Relaxed surfaces of TlK3At4 (P63/mmc)

Miller indices refer to the conventional cell with roughly a = 12.0 Å, c = 7.2 Å. A slab's termination, or an adsorbate's site, needn't be the most stable one. Unless it was free, the lattice is the bulk crystal's, which may come from another functional.

A (11-20) slab (16 At, 12 K and 4 Tl atoms), relaxed in r2SCAN+rVV10 with the first 8 atoms held:
32
Lattice="7.1217 0 0 0 21.1062 0 0 0 27.7234" pbc="T T F"
At 5.341 8.781 13.838
At 1.78 12.326 13.838
At 1.78 1.772 13.885
K 5.341 1.765 13.873
K 1.78 8.788 13.851
K 5.341 12.318 13.851
K 1.78 19.341 13.873
At 5.341 19.334 13.885
At 5.341 8.676 7.726
At 1.78 12.43 7.726
K 1.78 8.927 7.886
K 5.341 12.179 7.886
At 5.341 3.492 10.757
At 1.78 7.028 10.814
Tl 5.341 6.97 10.782
Tl 1.78 14.136 10.782
At 5.341 14.078 10.814
At 1.78 17.614 10.757
K 1.78 3.536 10.869
K 5.341 17.57 10.869
At 5.341 3.525 16.91
Tl 1.78 3.583 16.941
K 5.341 7.017 16.855
K 1.78 14.089 16.855
Tl 5.341 17.523 16.941
At 1.78 17.581 16.91
At 1.78 7.061 16.966
At 5.341 14.045 16.966
K 5.341 1.626 19.837
K 1.78 19.48 19.837
At 1.78 1.877 19.998
At 5.341 19.229 19.998

A (10-10) slab (8 At, 6 K and 2 Tl atoms), relaxed in r2SCAN+rVV10 with the first 8 atoms held:
16
Lattice="7.1217 0 0 0 12.1857 0 0 0 22.6498" pbc="T T F"
K 1.78 3.035 9.56
At 5.341 3.023 9.552
K 1.78 9.15 9.56
At 5.341 9.163 9.552
At 1.78 3.023 13.097
K 5.341 3.035 13.09
At 1.78 9.163 13.097
K 5.341 9.15 13.09
At 1.78 0 7.84
At 1.78 6.093 7.778
K 5.341 6.093 7.809
Tl 5.341 0 7.877
Tl 1.78 0 14.772
At 5.341 0 14.81
K 1.78 6.093 14.841
At 5.341 6.093 14.872

A (0001) slab (16 At, 12 K and 4 Tl atoms), relaxed in r2SCAN+rVV10 with the first 16 atoms held:
32
Lattice="12.1857 0 0 -6.0928 10.5531 0 0 0 26.2425" pbc="T T F"
K 3.058 1.765 11.341
K 9.128 1.765 11.341
At 0 3.545 11.341
At 6.093 3.518 11.341
Tl 0 7.035 11.341
K 6.093 7.023 11.341
At -3.023 8.781 11.341
At 3.023 8.781 11.341
At 3.07 1.772 14.902
At 9.116 1.772 14.902
K 0 3.531 14.902
Tl 6.093 3.518 14.902
At 0 7.035 14.902
At 6.093 7.008 14.902
K -3.035 8.788 14.902
K 3.035 8.788 14.902
At 3.07 1.772 7.777
At 9.116 1.772 7.777
K 0 3.517 7.816
At 0 7.035 7.818
At 6.093 7.008 7.777
K -3.047 8.794 7.816
K 3.047 8.794 7.816
Tl 6.093 3.518 7.952
Tl 0 7.035 18.29
K 3.046 1.759 18.426
K 9.14 1.759 18.426
At 6.093 3.518 18.425
K 6.093 7.036 18.426
At 0 3.545 18.465
At -3.023 8.781 18.465
At 3.023 8.781 18.465
